Relaxed surfaces of PAsAl2 (Pna21)

Miller indices refer to the conventional cell with roughly a = 6.8 Å, b = 7.8 Å, c = 6.5 Å. A slab's termination, or an adsorbate's site, needn't be the most stable one. Unless it was free, the lattice is the bulk crystal's, which may come from another functional.

A (010) slab (16 Al, 8 As and 8 P atoms), relaxed in r2SCAN+rVV10:
32
Lattice="6.4576 0 0 0 6.7969 0 0 0 27.7484" pbc="T T F"
As 3.208 2.963 6.777
P 6.446 0.475 6.861
Al 2.17 0.917 7.428
Al 5.444 2.452 7.474
Al 5.742 6.221 8.844
Al 2.434 3.893 8.914
P 0.031 3.957 8.949
As 3.269 6.206 8.97
As 0.031 0.568 10.907
P 3.259 2.854 10.906
Al 5.647 2.874 10.907
Al 2.493 0.602 10.986
Al 2.494 4.001 12.834
As 0.039 3.979 12.911
P 3.266 6.241 12.898
Al 5.645 6.271 12.922
Al 2.416 0.526 14.826
As 3.268 2.818 14.837
P 0.037 0.556 14.85
Al 5.723 2.796 14.914
P 0.031 3.943 16.842
Al 2.419 3.923 16.841
As 3.26 6.229 16.841
Al 5.722 6.194 16.762
As 0.041 0.591 18.779
P 3.26 2.84 18.799
Al 5.662 2.903 18.835
Al 2.513 0.576 18.904
Al 2.215 4.345 20.275
Al 5.398 5.88 20.321
P 3.217 6.322 20.887
As 6.437 3.834 20.971

A (120) slab (24 Al, 12 As and 12 P atoms), relaxed in r2SCAN+rVV10:
48
Lattice="6.4576 0 0 0 15.7008 0 0 0 21.96" pbc="T T F"
As 6.377 3.921 6.766
As 6.39 7.855 6.752
P 6.416 11.769 6.826
P 6.407 15.685 6.84
Al 2.132 3.981 7.526
Al 2.091 11.715 7.542
Al 2.096 15.684 7.499
Al 2.13 7.861 7.57
Al 5.741 9.851 8.013
Al 5.832 13.722 8.004
Al 5.838 1.914 8.067
As 3.328 1.961 8.125
Al 5.747 5.895 8.078
As 3.328 13.706 8.139
P 3.303 5.913 8.151
P 3.303 9.81 8.16
P 0.068 1.952 10.376
P 0.061 5.871 10.36
Al 2.451 5.88 10.405
As 0.06 9.812 10.375
Al 2.527 9.863 10.448
As 0.066 13.745 10.391
Al 2.453 1.905 10.464
Al 2.528 13.739 10.509
Al 5.682 0.048 11.496
Al 5.757 3.915 11.451
Al 5.756 7.792 11.512
P 3.296 0.002 11.584
As 3.295 3.909 11.569
As 3.289 7.843 11.585
P 3.29 11.783 11.599
Al 5.679 11.775 11.555
As 0.099 3.949 13.821
P 0.074 7.844 13.8
P 0.074 11.741 13.809
As 0.099 15.694 13.835
Al 2.61 0.039 13.892
Al 2.512 7.804 13.947
Al 2.518 11.76 13.882
Al 2.604 3.933 13.956
Al 5.32 5.94 14.418
Al 5.359 9.794 14.39
Al 5.361 13.673 14.434
Al 5.324 1.971 14.461
P 3.178 1.97 15.12
P 3.187 5.886 15.134
As 3.161 9.799 15.208
As 3.148 13.733 15.194

A (100) slab (16 Al, 8 As and 8 P atoms), relaxed in r2SCAN+rVV10:
32
Lattice="6.4576 0 0 0 7.8563 0 0 0 25.3258" pbc="T T F"
As 3.126 6.879 6.725
P 3.169 2.944 6.845
Al 5.308 2.986 7.543
Al 5.337 6.832 7.486
Al 2.502 4.881 8.003
As 0.077 0.98 8.123
Al 2.591 1.012 8.065
P 0.06 4.91 8.121
P 3.269 0.982 10.377
As 3.267 4.912 10.361
Al 5.726 4.949 10.399
Al 5.648 0.943 10.456
Al 2.521 2.906 11.542
P 0.057 6.874 11.529
Al 2.442 6.916 11.478
As 0.06 2.947 11.552
P 3.285 2.946 13.797
Al 5.67 2.988 13.848
Al 5.75 6.834 13.783
As 3.289 6.875 13.774
Al 2.497 1.02 14.927
P 0.04 4.91 14.949
Al 2.42 4.872 14.87
As 0.039 0.984 14.965
P 3.289 0.982 17.204
As 3.306 4.909 17.203
Al 5.731 0.952 17.322
Al 5.82 4.94 17.261
Al 2.108 2.904 17.84
Al 2.079 6.914 17.783
P 6.398 6.872 18.48
As 6.355 2.951 18.601

A (320) slab (48 Al, 24 As and 24 P atoms), relaxed in r2SCAN+rVV10:
96
Lattice="6.4576 0 0 0 27.2083 0 0 0 23.8404" pbc="T T F"
As 3.211 0.388 6.758
As 6.451 16.555 6.8
As 3.216 20.816 6.766
As 6.444 23.342 6.795
P 6.456 2.911 6.859
P 3.232 7.294 6.897
P 0.003 9.728 6.866
P 3.238 14.114 6.907
Al 5.448 0.925 7.408
Al 2.175 2.438 7.413
Al 5.405 7.78 7.472
Al 2.172 9.247 7.463
Al 5.419 14.522 7.522
Al 2.233 16.086 7.517
Al 5.462 21.27 7.458
Al 2.236 22.882 7.471
Al 5.753 3.882 8.881
As 3.28 3.962 8.94
Al 2.524 6.308 8.913
Al 5.755 10.767 8.855
Al 2.445 13.094 8.87
Al 5.673 17.576 8.89
Al 2.446 19.809 8.864
Al 5.672 24.295 8.918
Al 2.525 26.627 8.908
As 0.049 6.224 8.972
As 3.28 10.785 8.971
P 0.047 13.028 8.979
P 3.272 17.58 9.003
P 0.046 19.809 8.972
P 3.273 24.359 8.977
As 0.049 26.61 8.963
P 3.274 0.548 10.891
Al 5.661 0.598 10.948
P 0.046 2.823 10.894
Al 2.433 2.773 10.932
P 3.274 7.365 10.931
As 0.046 9.652 10.935
As 3.275 14.163 10.933
As 0.046 16.436 10.923
As 3.275 20.948 10.891
Al 5.74 20.961 10.92
P 0.045 23.213 10.886
Al 2.432 23.253 10.916
Al 5.662 7.342 11.008
Al 2.51 9.622 11.017
Al 5.739 14.102 10.979
Al 2.509 16.498 10.996
Al 5.739 3.961 12.824
Al 2.433 6.242 12.833
Al 5.738 24.294 12.845
As 3.274 3.932 12.906
P 0.045 6.218 12.909
P 3.274 10.761 12.946
Al 5.662 10.81 12.909
P 0.045 13.036 12.949
Al 2.432 12.986 12.893
Al 5.661 17.539 12.925
As 0.047 19.843 12.95
Al 2.511 19.83 12.92
As 3.274 24.355 12.918
As 0.046 26.629 12.908
Al 2.511 26.69 12.862
P 3.274 17.578 12.955
P 0.044 23.212 14.837
P 3.276 0.556 14.861
As 0.051 2.798 14.87
Al 5.753 7.276 14.928
As 3.278 7.359 14.868
As 0.052 9.622 14.9
As 3.277 14.182 14.878
Al 5.754 14.165 14.933
P 0.044 16.433 14.864
Al 2.443 16.497 14.922
P 3.275 20.983 14.869
Al 5.674 0.489 14.97
Al 2.526 2.817 14.985
Al 2.524 9.701 14.959
Al 5.674 20.983 14.977
Al 2.444 23.216 14.951
Al 5.462 24.706 16.324
Al 2.191 26.27 16.319
Al 5.401 4.337 16.378
Al 2.176 5.804 16.368
Al 5.404 11.145 16.427
Al 2.219 12.659 16.433
Al 5.465 17.91 16.37
Al 2.234 19.522 16.382
P 0.003 6.29 16.944
P 0.009 26.678 16.934
P 3.232 3.855 16.975
P 3.227 10.672 16.982
As 3.215 17.45 17.045
As 3.222 24.237 17.041
As 6.44 13.196 17.082
As 6.445 19.976 17.075

A (210) slab (32 Al, 16 As and 16 P atoms), relaxed in r2SCAN+rVV10 with the first 24 atoms held:
64
Lattice="6.4576 0 0 0 17.1198 0 0 0 25.8492" pbc="T T F"
As 3.229 12.831 10.836
Al 5.684 12.778 10.827
As 0 15.083 11.117
Al 2.455 15.135 11.126
As 3.229 2.46 11.619
Al 5.684 2.49 11.575
Al 2.378 4.743 11.838
P 6.455 4.711 11.874
P 3.227 9.228 12.422
Al 5.607 9.276 12.423
Al 2.378 11.427 12.65
P 6.455 11.475 12.651
P 3.227 15.992 13.198
Al 5.607 15.96 13.234
As 0 1.123 13.453
Al 2.455 1.094 13.498
Al 5.684 5.568 13.946
As 3.229 5.62 13.955
As 0 7.872 14.236
Al 2.455 7.925 14.245
As 3.229 12.369 14.739
Al 5.684 12.399 14.694
P 6.455 14.62 14.993
Al 2.378 14.652 14.957
P 3.179 13.217 6.846
As 6.407 15.673 7.024
As 3.172 2.815 7.491
Al 5.349 13.584 7.489
Al 2.186 15.108 7.677
As 6.401 5.323 7.812
Al 5.424 3.182 8.207
As 3.111 9.559 8.248
Al 2.2 4.798 8.413
P 0.028 11.927 8.728
Al 2.469 11.885 8.665
Al 5.339 9.898 8.913
Al 5.632 16.447 9.221
P 3.228 16.455 9.298
P 0.004 1.547 9.528
Al 2.407 1.57 9.46
Al 5.628 6.011 10.036
P 3.228 6.1 10.073
As 0.012 8.315 10.328
Al 2.493 8.378 10.295
P 3.232 2.039 15.541
Al 5.639 1.986 15.618
P 6.451 4.233 15.772
Al 2.397 4.259 15.849
P 3.23 8.78 16.338
Al 5.629 8.694 16.413
As 0.006 11.002 16.577
Al 2.484 11.024 16.681
Al 2.104 0.526 16.904
As 3.267 15.542 17.11
Al 5.783 15.555 17.119
Al 5.422 5.556 17.415
As 6.336 0.774 17.612
Al 2.146 7.121 17.601
As 3.175 5.012 18.053
P 6.419 7.452 18.245
Al 5.357 12.39 18.225
Al 2.107 13.822 18.387
P 3.191 11.837 18.773
P 6.406 14.267 19.005

A (110) slab (16 Al, 8 As and 8 P atoms), relaxed in r2SCAN+rVV10 with the first 12 atoms held:
32
Lattice="6.4576 0 0 0 10.3885 0 0 0 23.3364" pbc="T T F"
P 3.227 2.594 9.969
Al 5.607 2.64 9.956
Al 2.378 8.529 10.76
P 6.455 8.509 10.803
As 3.229 6.286 11.236
Al 5.684 6.301 11.185
As 0 1.845 12.107
Al 2.455 1.898 12.1
Al 5.684 9.949 12.523
As 3.229 10.001 12.515
Al 2.455 5.546 13.438
As 0 5.561 13.387
As 6.379 7.915 6.774
As 3.167 5.392 7.192
Al 2.16 7.542 7.494
Al 5.407 5.991 7.786
As 6.327 1.242 8.06
P 3.246 9.286 8.653
Al 5.689 9.345 8.666
Al 2.096 0.94 8.755
Al 2.414 4.789 9.445
P 0.006 4.812 9.521
P 3.226 3.33 13.833
Al 5.631 3.294 13.927
Al 5.271 7.243 14.634
Al 2.45 9.139 14.729
P 0.012 9.246 14.686
P 3.116 6.94 15.231
Al 2.126 2.113 15.521
Al 5.378 0.615 15.818
P 6.408 2.654 16.052
As 3.148 0.234 16.576

A (210) slab (32 Al, 16 As and 16 P atoms), relaxed in r2SCAN+rVV10 with the first 24 atoms held:
64
Lattice="6.4576 0 0 0 17.1198 0 0 0 25.9479" pbc="T T F"
Al 5.684 16.911 10.827
As 3.229 16.882 10.872
Al 2.378 2.045 11.09
P 6.455 2.013 11.126
P 3.227 6.529 11.674
Al 5.607 6.577 11.675
Al 2.378 8.729 11.902
P 6.455 8.777 11.903
P 3.227 13.294 12.45
Al 5.607 13.261 12.486
As 0 15.544 12.705
Al 2.455 15.515 12.75
As 3.229 2.922 13.207
Al 5.684 2.869 13.198
As 0 5.174 13.488
Al 2.455 5.226 13.497
Al 5.684 9.7 13.946
As 3.229 9.671 13.991
P 6.455 11.922 14.245
Al 2.378 11.954 14.21
P 3.227 16.439 14.793
Al 5.607 16.487 14.794
Al 2.378 1.518 15.021
P 6.455 1.566 15.022
As 3.152 0.096 6.756
As 6.397 2.615 7.066
Al 5.388 0.494 7.471
As 3.164 6.84 7.528
Al 2.189 2.074 7.677
P 6.411 9.334 7.895
Al 5.406 7.299 8.212
Al 2.134 8.814 8.394
P 3.143 13.671 8.384
Al 2.466 15.895 8.721
P 0.028 15.978 8.763
Al 5.295 13.979 8.997
Al 5.63 3.309 9.289
P 3.23 3.384 9.325
As 0.006 5.607 9.581
Al 2.484 5.644 9.562
Al 5.702 10.054 10.019
As 3.23 10.16 10.079
Al 2.483 12.514 10.308
As 0.011 12.375 10.354
P 3.232 6.096 15.58
Al 5.63 5.968 15.669
As 6.453 8.291 15.829
Al 2.471 8.334 15.931
As 3.232 12.838 16.347
Al 5.706 12.739 16.375
As 0.008 15.071 16.616
Al 2.481 15.158 16.676
Al 2.062 4.56 16.884
As 3.267 2.486 17.139
Al 5.779 2.543 17.127
P 6.369 4.783 17.539
Al 5.355 9.657 17.498
Al 2.127 11.123 17.66
P 3.183 9.118 18.033
P 6.41 11.54 18.274
Al 5.357 16.424 18.291
Al 2.143 0.788 18.469
P 3.181 15.892 18.796
As 6.377 1.272 19.158

A (110) slab (16 Al, 8 As and 8 P atoms), relaxed in r2SCAN+rVV10 with the first 13 atoms held:
32
Lattice="6.4576 0 0 0 10.3885 0 0 0 23.4102" pbc="T T F"
Al 5.684 5.502 9.969
As 3.229 5.554 9.962
As 0 1.114 10.833
Al 2.455 1.099 10.885
P 3.227 9.279 11.266
Al 5.607 9.259 11.31
Al 2.378 4.76 12.114
P 6.455 4.806 12.1
Al 5.607 2.64 12.543
P 3.227 2.594 12.556
Al 2.378 8.529 13.346
P 6.455 8.509 13.39
Al 5.684 6.301 13.772
P 6.387 0.463 6.838
P 3.174 8.43 7.313
Al 2.084 0.05 7.495
Al 5.337 9.05 7.792
P 6.326 4.171 8.12
As 3.252 1.843 8.639
Al 5.76 1.939 8.583
Al 2.032 3.917 8.685
As 0 7.788 9.537
Al 2.479 7.861 9.488
As 3.218 6.289 13.815
Al 5.307 10.118 14.633
As 0.021 1.843 14.735
Al 2.535 1.795 14.73
As 3.072 9.865 15.295
Al 2.136 5.061 15.604
Al 5.306 3.636 15.885
As 6.364 5.763 16.09
P 3.148 3.222 16.516

A (100) slab (24 Al, 12 As and 12 P atoms), relaxed in r2SCAN+rVV10 with the first 16 atoms held:
48
Lattice="6.4576 0 0 0 7.8563 0 0 0 32.1227" pbc="T T F"
P 3.227 2.942 13.811
Al 5.607 2.986 13.831
Al 5.684 6.834 13.757
As 3.229 6.879 13.786
As 0 0.978 14.938
Al 2.378 4.87 14.893
P 6.455 4.914 14.914
Al 2.455 1.022 14.967
Al 5.607 0.942 17.229
P 3.227 0.986 17.209
As 3.229 4.906 17.185
Al 5.684 4.95 17.155
As 0 2.951 18.337
Al 2.378 6.914 18.292
P 6.455 6.87 18.312
Al 2.455 2.906 18.366
As 3.086 6.877 6.728
P 3.126 2.943 6.848
Al 5.266 2.986 7.538
Al 5.298 6.831 7.485
Al 2.462 4.88 8.008
As 0.038 0.982 8.116
Al 2.552 1.011 8.067
P 0.02 4.908 8.119
Al 5.606 0.944 10.447
P 3.227 0.981 10.379
As 3.225 4.911 10.367
Al 5.683 4.947 10.394
As 0.019 2.945 11.547
P 0.015 6.875 11.518
Al 2.402 6.917 11.486
Al 2.482 2.903 11.552
P 3.244 2.947 20.605
Al 5.631 2.989 20.637
Al 5.711 6.832 20.57
As 3.248 6.873 20.576
Al 2.455 1.019 21.729
Al 2.377 4.872 21.676
P 6.455 4.91 21.744
As 6.453 0.983 21.756
P 3.249 0.98 24.004
As 3.266 4.91 24.006
Al 5.691 0.952 24.115
Al 5.78 4.939 24.055
Al 2.069 2.903 24.638
Al 2.038 6.915 24.585
P 6.355 6.871 25.275
As 6.314 2.949 25.395

A (120) slab (40 Al, 20 As and 20 P atoms), relaxed in r2SCAN+rVV10 with the first 32 atoms held:
80
Lattice="6.4576 0 0 0 15.7008 0 0 0 28.762" pbc="T T F"
Al 5.607 0.045 11.53
As 3.229 3.91 11.546
Al 5.684 3.907 11.493
As 3.229 7.839 11.538
P 3.227 0.006 11.558
Al 5.684 7.792 11.562
P 3.227 11.786 11.551
Al 5.607 11.781 11.599
As 0 -0.001 13.823
Al 2.455 0.047 13.799
As 0 3.929 13.815
Al 2.378 7.793 13.831
P 6.455 7.832 13.803
Al 2.378 11.758 13.762
P 6.455 11.754 13.81
Al 2.455 3.932 13.868
Al 5.607 5.93 14.931
As 3.229 9.795 14.947
Al 5.684 9.792 14.894
As 3.229 13.724 14.939
P 3.227 1.97 14.952
Al 5.607 1.965 15
P 3.227 5.891 14.959
Al 5.684 13.677 14.963
Al 2.378 1.942 17.163
P 6.455 1.938 17.211
As 0 5.884 17.224
Al 2.455 5.932 17.2
As 0 9.814 17.216
Al 2.378 13.678 17.232
P 6.455 13.717 17.204
Al 2.455 9.817 17.269
As 6.285 3.923 6.777
As 6.297 7.853 6.77
P 6.326 11.766 6.837
P 6.316 15.685 6.844
Al 2.042 3.98 7.524
Al 2.005 11.715 7.539
Al 2.006 15.686 7.494
Al 2.043 7.858 7.57
Al 5.661 9.851 8.038
Al 5.752 13.722 8.018
Al 5.755 1.913 8.08
As 3.242 1.962 8.125
Al 5.664 5.892 8.102
As 3.243 13.709 8.129
P 3.216 5.909 8.151
P 3.218 9.808 8.151
P 6.432 1.949 10.388
Al 2.348 5.874 10.394
P 6.426 5.868 10.386
As 6.426 9.813 10.402
Al 2.426 9.862 10.427
As 6.432 13.745 10.405
Al 2.353 1.908 10.453
Al 2.43 13.746 10.488
Al 5.655 3.861 18.335
Al 5.581 11.815 18.309
Al 5.659 15.678 18.274
As 3.197 3.91 18.36
Al 5.577 7.849 18.368
P 3.197 7.855 18.376
P 3.203 11.774 18.375
As 3.203 15.679 18.357
As 0.015 0.014 20.633
P 6.447 3.915 20.611
P 6.445 7.814 20.611
As 0.013 11.762 20.637
Al 2.523 0.001 20.744
Al 2.433 3.872 20.724
Al 2.435 7.831 20.66
Al 2.526 11.81 20.682
Al 5.233 2.009 21.223
Al 5.271 5.866 21.192
Al 5.271 9.743 21.238
Al 5.235 13.738 21.268
P 3.097 1.957 21.925
P 3.087 13.739 21.918
As 3.068 5.87 21.992
As 3.056 9.801 21.985

A (320) slab (72 Al, 36 As and 36 P atoms), relaxed in r2SCAN+rVV10 with the first 48 atoms held:
144
Lattice="6.4576 0 0 0 27.2083 0 0 0 29.7282" pbc="T T F"
Al 5.684 3.972 12.848
As 3.229 3.948 12.895
Al 2.378 6.241 12.851
P 6.455 6.213 12.89
P 3.227 10.763 12.916
Al 5.607 10.811 12.912
Al 2.378 12.974 12.891
P 6.455 13.022 12.887
P 3.227 17.572 12.913
As 0 19.837 12.908
Al 5.684 24.309 12.888
As 3.229 24.362 12.891
As 0 26.631 12.912
Al 2.455 26.685 12.915
Al 5.607 17.544 12.952
Al 2.455 19.813 12.955
Al 5.684 14.174 14.81
Al 2.378 16.443 14.814
P 6.455 23.223 14.849
Al 5.607 0.537 14.914
P 3.227 0.565 14.875
As 0 2.83 14.87
Al 2.455 2.806 14.918
Al 5.684 7.302 14.851
As 3.229 7.355 14.854
As 0 9.624 14.875
Al 2.455 9.678 14.878
As 3.229 14.149 14.858
P 6.455 16.415 14.853
P 3.227 20.964 14.879
Al 5.607 21.012 14.875
Al 2.378 23.175 14.854
P 3.227 3.957 16.842
Al 5.607 4.005 16.837
Al 2.378 6.169 16.816
P 6.455 6.216 16.812
P 3.227 10.766 16.838
As 0 13.031 16.833
Al 5.684 17.503 16.813
As 3.229 17.557 16.816
As 0 19.826 16.837
Al 2.455 19.879 16.84
As 3.229 24.351 16.821
Al 5.684 24.375 16.773
Al 2.378 26.644 16.776
P 6.455 26.616 16.816
Al 5.607 10.738 16.877
Al 2.455 13.007 16.88
As 3.153 0.382 6.782
As 6.388 16.563 6.796
As 3.155 20.825 6.773
As 6.383 23.357 6.809
P 6.398 2.907 6.87
P 3.171 7.282 6.896
P 6.4 9.718 6.857
P 3.175 14.115 6.89
Al 5.395 0.918 7.419
Al 2.118 2.436 7.425
Al 5.346 7.769 7.464
Al 2.112 9.238 7.454
Al 5.357 14.525 7.499
Al 2.174 16.09 7.498
Al 5.405 21.278 7.453
Al 2.179 22.894 7.471
Al 5.697 10.761 8.846
Al 5.697 3.877 8.893
Al 2.466 6.303 8.916
P 6.446 13.026 8.947
Al 2.387 13.093 8.855
Al 5.616 17.579 8.892
Al 2.389 19.817 8.873
Al 5.615 24.298 8.94
Al 2.469 26.63 8.936
As 3.224 3.957 8.954
As 6.45 6.22 8.97
As 3.221 10.782 8.955
P 3.214 17.583 8.983
P 6.446 19.815 8.963
P 3.216 24.36 8.985
As 6.45 26.612 8.987
P 3.213 0.541 10.928
Al 2.372 2.765 10.94
P 6.444 2.829 10.912
P 3.215 7.358 10.935
As 6.444 9.653 10.93
Al 5.679 14.11 10.936
As 3.216 14.154 10.922
As 6.442 16.445 10.93
As 3.214 20.939 10.914
Al 5.676 20.976 10.901
Al 2.37 23.241 10.908
P 6.442 23.225 10.912
Al 5.598 0.608 10.961
Al 5.602 7.346 10.996
Al 2.45 9.613 10.996
Al 2.448 16.488 10.962
Al 5.679 7.367 18.732
Al 2.373 9.633 18.733
As 3.213 0.535 18.798
Al 5.677 0.492 18.766
As 6.444 2.825 18.806
Al 2.45 2.869 18.792
As 3.216 7.326 18.798
P 6.444 9.622 18.793
P 3.215 14.151 18.816
Al 5.601 14.215 18.788
Al 2.369 16.372 18.767
P 6.442 16.438 18.801
Al 5.598 20.946 18.82
P 3.213 20.963 18.816
Al 2.447 23.212 18.827
As 6.443 23.249 18.814
As 3.221 17.575 20.742
P 6.445 19.827 20.744
P 6.443 26.604 20.745
P 3.217 3.953 20.781
As 6.45 6.198 20.773
Al 5.695 10.677 20.812
As 3.221 10.759 20.758
As 6.453 13.023 20.774
Al 2.469 13.102 20.836
Al 5.698 17.558 20.792
Al 2.386 19.89 20.788
P 3.217 24.372 20.765
Al 2.387 26.608 20.836
Al 5.616 3.887 20.873
Al 2.468 6.218 20.882
Al 5.618 24.371 20.856
Al 5.402 0.889 22.23
Al 2.129 2.455 22.229
Al 5.341 7.742 22.274
Al 2.117 9.211 22.264
Al 5.347 14.543 22.303
Al 2.166 16.062 22.309
Al 5.408 21.294 22.257
Al 2.177 22.91 22.275
P 6.403 2.864 22.838
P 6.4 9.697 22.833
As 3.16 0.416 22.933
P 3.172 7.261 22.871
P 3.169 14.073 22.858
As 6.382 16.597 22.946
As 3.154 20.831 22.919
As 6.384 23.363 22.955

A (010) slab (24 Al, 12 As and 12 P atoms), relaxed in r2SCAN+rVV10 with the first 22 atoms held:
48
Lattice="6.4576 0 0 0 6.7969 0 0 0 35.6047" pbc="T T F"
As 0 3.974 12.897
P 3.227 6.246 12.888
Al 5.607 6.266 12.932
Al 2.378 0.531 14.816
P 6.455 0.551 14.86
As 3.229 2.822 14.852
Al 5.684 2.793 14.896
P 6.455 3.95 16.817
As 3.229 6.221 16.825
Al 5.684 6.192 16.78
Al 2.378 3.93 16.86
Al 5.607 2.867 18.745
As 0 0.576 18.78
Al 2.455 0.605 18.825
P 3.227 2.847 18.788
Al 2.455 4.004 20.708
P 3.227 6.246 20.745
As 0 3.974 20.753
Al 5.607 6.266 20.788
Al 2.378 0.531 22.673
P 6.455 0.551 22.716
As 3.229 2.822 22.708
As 3.163 2.962 6.775
P 6.401 0.472 6.861
Al 2.128 0.912 7.418
Al 5.4 2.451 7.468
Al 5.7 6.218 8.845
Al 2.391 3.893 8.913
P 6.446 3.953 8.944
As 3.227 6.206 8.965
As 6.446 0.562 10.91
P 3.217 2.855 10.906
Al 5.604 2.867 10.898
Al 2.45 0.604 10.978
Al 2.457 4 12.84
Al 5.686 2.797 22.765
Al 5.679 6.192 24.626
Al 2.375 3.93 24.707
P 6.446 3.942 24.699
As 3.218 6.235 24.694
As 6.456 0.591 26.64
P 3.217 2.844 26.661
Al 5.62 2.904 26.692
Al 2.471 0.579 26.759
Al 2.171 4.346 28.137
Al 5.357 5.885 28.187
P 3.172 6.325 28.743
As 6.392 3.835 28.829
